Relaxed surfaces of CaHf3B8 (P6/mmm)

Miller indices refer to the conventional cell with roughly a = 3.1 Å, c = 14.2 Å. A slab's termination, or an adsorbate's site, needn't be the most stable one. Unless it was free, the lattice is the bulk crystal's, which may come from another functional.

A (0001) slab (16 B, 2 Ca and 6 Hf atoms), relaxed in LDA:
24
Lattice="3.1193 0 0 0 5.4028 0 0 0 29.2461" pbc="T T F"
Ca 0 0 7.651
B 1.56 0.911 9.546
B 0 1.807 9.544
B 0 3.596 9.544
B 1.56 4.492 9.546
Hf 0 0 11.204
Hf 1.56 2.701 11.203
B 1.56 0.902 12.919
B 0 1.802 12.916
B 0 3.601 12.916
B 1.56 4.501 12.919
Hf 0 0 14.618
Hf 1.56 2.701 14.628
B 1.56 0.9 16.33
B 0 1.8 16.327
B 0 3.603 16.327
B 1.56 4.503 16.33
Hf 0 0 18.043
Hf 1.56 2.701 18.043
B 1.56 0.894 19.702
B 0 1.791 19.7
B 0 3.612 19.7
B 1.56 4.509 19.702
Ca 1.56 2.701 21.595

A (0001) slab (8 B, 1 Ca and 3 Hf atoms), relaxed in LDA with the first 4 atoms held:
12
Lattice="3.1193 0 0 -1.5597 2.7014 0 0 0 27.2213" pbc="T T F"
Hf 0 0 12.598
B 1.56 0.9 14.304
B 0 1.801 14.304
Hf 0 0 16.006
B 1.56 0.9 7.562
B 0 1.801 7.562
Hf 0 0 9.145
B 1.56 0.9 10.886
B 0 1.801 10.886
B 1.56 0.9 17.698
B 0 1.801 17.698
Ca 0 0 19.647
